Relaxed surfaces of YMoO3 (Pnma)

Miller indices refer to the conventional cell with roughly a = 5.9 Å, b = 8.1 Å, c = 5.5 Å. A slab's termination, or an adsorbate's site, needn't be the most stable one. Unless it was free, the lattice is the bulk crystal's, which may come from another functional.

A (121) slab (12 Mo, 36 O and 12 Y atoms), relaxed in r2SCAN+U:
60
Lattice="7.9475 0 0 -0.5231 11.1595 0 0 0 23.2679" pbc="T T F"
O 6.936 9.519 7.816
O 3.892 1.966 8.016
O -0.136 3.531 8.034
O 4.08 7.409 8.055
O 2.005 5.344 8.245
Y 2.005 2.963 8.665
Y 5.874 2.891 8.775
Mo -0.288 10.968 8.834
Mo 4.211 0.126 8.886
Mo 0.09 5.407 8.856
Mo 3.879 5.632 8.943
O 1.757 10.412 8.939
O 6.241 0.703 9.031
Y 5.955 8.124 9.056
Y 2.258 8.274 9.115
O 5.957 5.479 9.395
O 0.232 7.436 9.676
O 4.318 9.465 9.922
O 1.042 1.535 10.061
O 3.437 3.887 10.119
O 3.155 6.69 10.536
O 0.477 4.554 10.645
O 7.449 10.115 10.682
O 3.984 0.783 10.779
O 6.214 2.773 10.95
Y 6.161 0.242 11.347
Y 1.988 0.063 11.528
Mo 0.255 2.714 11.637
Mo 4.23 2.709 11.634
O 5.958 7.607 11.585
Mo 0 8.291 11.643
Mo 3.978 8.289 11.646
Y 6.473 5.365 11.748
O 1.993 8.977 11.702
Y 2.308 5.183 11.923
O 2.246 2.659 12.32
O 4.48 4.631 12.497
O 0.036 0.879 12.638
O 0.504 6.469 12.613
O 4.833 9.877 12.743
O 5.031 1.524 13.14
O 7.412 3.885 13.221
O 3.628 7.103 13.36
O -0.222 9.138 13.621
O 1.982 11.158 13.908
O 2.217 4.719 14.244
Y 5.689 8.323 14.189
Y 1.976 8.414 14.232
Mo 4.039 10.934 14.296
Mo 0.419 0.013 14.42
Mo 4.254 5.285 14.391
O 6.178 6.174 14.351
Y 2.563 2.534 14.5
Mo 0.27 5.599 14.451
Y 6.447 2.442 14.601
O 6.448 0.031 15.006
O 3.828 9.166 15.213
O 0.627 1.89 15.251
O 4.558 3.434 15.253
O 0.995 7.037 15.488

A (121) slab with H added as an adsorbate (1 H, 12 Mo, 36 O and 12 Y atoms, net moment 1 μB), relaxed in r2SCAN+U with the first 20 atoms held:
61
Lattice="7.9475 0 0 -0.5231 11.1595 0 0 0 23.2679" pbc="T T F"
O 6.989 9.554 6.508
O -0.06 3.534 6.749
O 3.939 1.999 6.769
O 4.163 7.408 6.814
O 2.035 5.454 7.032
Y 2.045 2.98 7.411
Y 5.951 2.871 7.487
Mo 4.222 0.129 7.621
Mo 0.121 5.412 7.593
Mo -0.25 10.981 7.557
O 1.781 10.39 7.674
O 6.265 0.684 7.757
Mo 3.933 5.648 7.762
Y 2.267 8.231 7.773
Y 5.989 8.191 7.777
O 5.96 5.359 8.068
O 0.224 7.447 8.388
O 4.314 9.48 8.655
O 1.069 1.542 8.793
O 3.397 3.916 8.901
O 3.075 6.735 9.268
O 0.48 4.57 9.374
O 7.46 10.114 9.41
O 3.962 0.768 9.513
O 6.201 2.772 9.673
Y 6.165 0.236 10.077
Y 1.948 0.077 10.277
O 5.963 7.583 10.298
Mo 0.256 2.711 10.355
Mo 4.217 2.69 10.372
Mo 0.026 8.281 10.385
Mo 3.967 8.292 10.38
Y 6.478 5.355 10.454
O 1.999 8.999 10.499
Y 2.314 5.179 10.669
O 2.238 2.633 11.068
O 4.495 4.613 11.216
O 7.846 0.958 11.392
O 0.521 6.466 11.376
O 4.924 9.838 11.504
O 4.998 1.454 11.88
O 7.428 3.899 11.915
O 3.639 7.053 12.075
O -0.176 9.068 12.375
O 2.543 0.089 12.606
Y 5.707 8.231 12.9
Mo 3.949 10.852 12.95
O 2.237 4.688 12.987
Y 1.957 8.277 13.049
Mo 4.282 5.228 13.118
O 6.199 6.105 13.074
Y 6.542 2.402 13.205
Mo 0.281 5.531 13.191
Y 2.569 2.515 13.254
Mo 0.059 11.018 13.292
O 4.631 3.383 13.939
O 3.841 9.095 13.925
O 5.911 11.003 13.903
O 0.635 1.851 13.987
O 1.003 6.899 14.304
H 5.821 10.827 14.847

A (121) slab with H added as an adsorbate (1 H, 12 Mo, 36 O and 12 Y atoms, net moment 1 μB), relaxed in r2SCAN+U with the first 20 atoms held:
61
Lattice="7.9475 0 0 -0.5231 11.1595 0 0 0 23.2679" pbc="T T F"
O 6.989 9.554 6.508
O -0.06 3.534 6.749
O 3.939 1.999 6.769
O 4.163 7.408 6.814
O 2.035 5.454 7.032
Y 2.045 2.98 7.411
Y 5.951 2.871 7.487
Mo 4.222 0.129 7.621
Mo 0.121 5.412 7.593
Mo -0.25 10.981 7.557
O 1.781 10.39 7.674
O 6.265 0.684 7.757
Mo 3.933 5.648 7.762
Y 2.267 8.231 7.773
Y 5.989 8.191 7.777
O 5.96 5.359 8.068
O 0.224 7.447 8.388
O 4.314 9.48 8.655
O 1.069 1.542 8.793
O 3.397 3.916 8.901
O 3.085 6.742 9.276
O 0.455 4.579 9.397
O 7.467 10.142 9.421
O 3.987 0.753 9.524
O 6.212 2.699 9.681
Y 6.161 0.237 10.064
O 5.961 7.621 10.156
Y 1.998 0.068 10.269
Mo 0.252 2.733 10.344
Mo 4.225 2.715 10.362
Mo 0.007 8.292 10.369
Mo 3.984 8.312 10.379
Y 6.423 5.406 10.522
O 1.995 9.007 10.542
Y 2.343 5.185 10.689
O 2.228 2.687 11.058
O 4.501 4.566 11.204
O -0.025 0.936 11.424
O 0.557 6.501 11.375
O 4.869 9.877 11.506
O 7.443 3.904 11.939
O 4.96 1.59 11.951
O 3.652 7.129 12.103
O -0.229 9.133 12.362
O 2.501 0.084 12.647
O 6.198 6.276 12.913
O 2.224 4.749 13.04
Y 1.941 8.352 12.975
Mo 3.992 10.949 13.013
Y 5.664 8.414 13.056
Mo -0.104 11.118 13.134
Y 6.578 2.392 13.242
Y 2.527 2.557 13.198
Mo 4.248 5.491 13.249
Mo 0.24 5.621 13.193
O 5.926 11.064 13.722
O 0.649 1.871 13.973
O 3.714 9.217 13.954
O 4.638 3.418 14.208
O 0.851 7.061 14.264
H 4.645 3.637 15.146

A (121) slab with H added as an adsorbate (1 H, 12 Mo, 36 O and 12 Y atoms, net moment 1 μB), relaxed in r2SCAN+U with the first 20 atoms held:
61
Lattice="7.9475 0 0 -0.5231 11.1595 0 0 0 23.2679" pbc="T T F"
O 6.989 9.554 6.508
O -0.06 3.534 6.749
O 3.939 1.999 6.769
O 4.163 7.408 6.814
O 2.035 5.454 7.032
Y 2.045 2.98 7.411
Y 5.951 2.871 7.487
Mo 4.222 0.129 7.621
Mo 0.121 5.412 7.593
Mo -0.25 10.981 7.557
O 1.781 10.39 7.674
O 6.265 0.684 7.757
Mo 3.933 5.648 7.762
Y 2.267 8.231 7.773
Y 5.989 8.191 7.777
O 5.96 5.359 8.068
O 0.224 7.447 8.388
O 4.314 9.48 8.655
O 1.069 1.542 8.793
O 3.397 3.916 8.901
O 3.051 6.706 9.257
O 0.457 4.545 9.387
O 7.428 10.099 9.378
O 3.994 0.804 9.515
O 6.208 2.721 9.703
Y 6.145 0.196 10.085
Y 2.009 0.039 10.224
O 5.954 7.601 10.27
Mo 0.002 8.288 10.349
Mo 3.959 8.288 10.346
Mo 0.265 2.704 10.382
Mo 4.213 2.729 10.39
O 1.982 8.971 10.424
Y 6.476 5.368 10.496
Y 2.295 5.172 10.681
O 2.243 2.671 11.108
O 4.477 4.666 11.233
O 0.026 0.847 11.337
O 0.511 6.481 11.336
O 4.778 9.86 11.462
O 4.88 1.594 12.012
O 7.418 3.89 11.959
O 3.622 7.158 12.086
O -0.213 9.18 12.312
O 2.041 11.088 12.536
Y 5.696 8.365 12.84
Y 1.977 8.478 12.916
O 2.25 4.748 13.026
O 6.213 6.223 13.004
Mo 0.47 0.059 13.12
Mo 4.275 5.368 13.121
Mo 0.301 5.631 13.18
Mo 4.025 11.054 13.172
Y 2.709 2.543 13.306
Y 6.463 2.521 13.385
O 6.441 0.13 13.641
O 0.691 1.898 13.942
O 3.839 9.286 13.926
O 4.668 3.613 14.034
O 1.002 7.099 14.183
H 3.968 0.938 14.491

A (121) slab with H added as an adsorbate (1 H, 12 Mo, 36 O and 12 Y atoms, net moment 1 μB), relaxed in r2SCAN+U with the first 20 atoms held:
61
Lattice="7.9475 0 0 -0.5231 11.1595 0 0 0 23.2679" pbc="T T F"
O 6.989 9.554 6.508
O -0.06 3.534 6.749
O 3.939 1.999 6.769
O 4.163 7.408 6.814
O 2.035 5.454 7.032
Y 2.045 2.98 7.411
Y 5.951 2.871 7.487
Mo 4.222 0.129 7.621
Mo 0.121 5.412 7.593
Mo -0.25 10.981 7.557
O 1.781 10.39 7.674
O 6.265 0.684 7.757
Mo 3.933 5.648 7.762
Y 2.267 8.231 7.773
Y 5.989 8.191 7.777
O 5.96 5.359 8.068
O 0.224 7.447 8.388
O 4.314 9.48 8.655
O 1.069 1.542 8.793
O 3.397 3.916 8.901
O 3.056 6.704 9.262
O 0.466 4.538 9.379
O 7.418 10.095 9.376
O 3.999 0.802 9.518
O 6.219 2.756 9.692
Y 6.136 0.185 10.119
Y 2.005 0.043 10.241
O 5.957 7.582 10.283
Mo -0.001 8.285 10.33
Mo 0.265 2.698 10.383
Mo 4.234 2.731 10.381
Mo 3.964 8.284 10.354
O 1.982 8.966 10.422
Y 6.482 5.344 10.483
Y 2.287 5.16 10.665
O 2.255 2.67 11.096
O 4.474 4.68 11.23
O 0.048 0.841 11.337
O 0.511 6.482 11.324
O 4.774 9.817 11.508
O 5.005 1.595 11.94
O 7.436 3.898 11.967
O 3.653 7.219 12.141
O -0.223 9.187 12.279
O 1.983 11.058 12.53
Y 5.765 8.348 12.832
Y 1.938 8.537 12.86
O 2.244 4.768 13.009
O 6.214 6.213 13.041
Mo 4.27 5.366 13.121
Mo 0.441 0.063 13.155
Mo 0.306 5.652 13.173
Mo 4.017 11.143 13.152
Y 2.65 2.56 13.286
Y 6.466 2.506 13.405
O 6.486 0.14 13.753
O 0.682 1.92 13.974
O 4.618 3.578 14.019
O 0.989 7.165 14.151
O 3.863 9.177 14.15
H 3.856 9.3 15.104

A (121) slab with H added as an adsorbate (1 H, 12 Mo, 36 O and 12 Y atoms, net moment 1 μB), relaxed in r2SCAN+U with the first 20 atoms held:
61
Lattice="7.9475 0 0 -0.5231 11.1595 0 0 0 23.2679" pbc="T T F"
O 6.989 9.554 6.508
O -0.06 3.534 6.749
O 3.939 1.999 6.769
O 4.163 7.408 6.814
O 2.035 5.454 7.032
Y 2.045 2.98 7.411
Y 5.951 2.871 7.487
Mo 4.222 0.129 7.621
Mo 0.121 5.412 7.593
Mo -0.25 10.981 7.557
O 1.781 10.39 7.674
O 6.265 0.684 7.757
Mo 3.933 5.648 7.762
Y 2.267 8.231 7.773
Y 5.989 8.191 7.777
O 5.96 5.359 8.068
O 0.224 7.447 8.388
O 4.314 9.48 8.655
O 1.069 1.542 8.793
O 3.397 3.916 8.901
O 3.06 6.727 9.255
O 0.442 4.582 9.424
O 7.446 10.118 9.385
O 3.982 0.778 9.508
O 6.213 2.734 9.678
Y 6.164 0.234 10.072
O 5.96 7.584 10.237
Y 1.992 0.064 10.258
Mo 3.975 8.273 10.35
Mo 0.253 2.7 10.371
Mo 4.225 2.699 10.372
Mo 0.003 8.289 10.361
Y 6.488 5.384 10.532
O 2.001 9.003 10.498
Y 2.292 5.21 10.693
O 2.239 2.656 11.078
O 4.488 4.61 11.221
O 0.047 0.858 11.359
O 0.639 6.601 11.394
O 4.89 9.819 11.461
O 5.047 1.48 11.854
O 7.388 3.816 11.98
O 3.637 7.017 12.045
O -0.25 9.062 12.386
O 2.479 0.041 12.663
Y 1.908 8.267 12.828
Y 5.626 8.273 12.921
Mo 3.966 10.876 12.937
O 2.191 4.687 13.039
O 6.152 6.109 12.96
Mo 4.244 5.19 13.121
Mo -0.161 11.101 13.13
Y 2.462 2.496 13.27
Mo 0.149 5.335 13.281
Y 6.398 2.368 13.39
O 5.866 11.059 13.701
O 3.694 9.082 13.841
O 0.545 1.791 14.011
O 4.478 3.353 14.003
O 0.877 7.047 14.393
H 1.178 6.83 15.277

A (121) slab (12 Mo, 36 O and 12 Y atoms), relaxed in r2SCAN+U with the first 20 atoms held:
60
Lattice="7.9475 0 0 -0.5231 11.1595 0 0 0 23.2679" pbc="T T F"
O 6.989 9.554 6.508
O -0.06 3.534 6.749
O 3.939 1.999 6.769
O 4.163 7.408 6.814
O 2.035 5.454 7.032
Y 2.045 2.98 7.411
Y 5.951 2.871 7.487
Mo 4.222 0.129 7.621
Mo 0.121 5.412 7.593
Mo -0.25 10.981 7.557
O 1.781 10.39 7.674
O 6.265 0.684 7.757
Mo 3.933 5.648 7.762
Y 2.267 8.231 7.773
Y 5.989 8.191 7.777
O 5.96 5.359 8.068
O 0.224 7.447 8.388
O 4.314 9.48 8.655
O 1.069 1.542 8.793
O 3.397 3.916 8.901
O 3.065 6.728 9.264
O 0.462 4.548 9.385
O 7.458 10.113 9.397
O 3.986 0.785 9.508
O 6.215 2.757 9.673
Y 6.167 0.233 10.075
O 5.948 7.585 10.223
Y 1.998 0.06 10.271
Mo 0.256 2.707 10.372
Mo 4.229 2.706 10.371
Mo -0.007 8.287 10.37
Mo 3.967 8.287 10.37
Y 6.462 5.355 10.474
O 1.985 8.992 10.514
Y 2.293 5.188 10.667
O 2.245 2.646 11.071
O 4.473 4.627 11.234
O 0.475 6.459 11.341
O 0.051 0.867 11.36
O 4.872 9.848 11.475
O 5.055 1.499 11.842
O 7.387 3.87 11.953
O 3.611 7.089 12.082
O -0.239 9.128 12.351
O 2.498 0.041 12.685
O 2.191 4.728 12.986
Y 5.669 8.339 12.962
Y 1.95 8.393 12.964
Mo 4.004 10.924 12.98
Mo 0.389 0.001 13.148
Mo 4.235 5.28 13.123
O 6.152 6.18 13.057
Mo 0.234 5.594 13.183
Y 6.413 2.433 13.334
Y 2.503 2.543 13.257
O 5.901 11.128 13.709
O 3.782 9.162 13.926
O 0.571 1.88 13.995
O 4.515 3.414 13.975
O 0.941 7.027 14.225
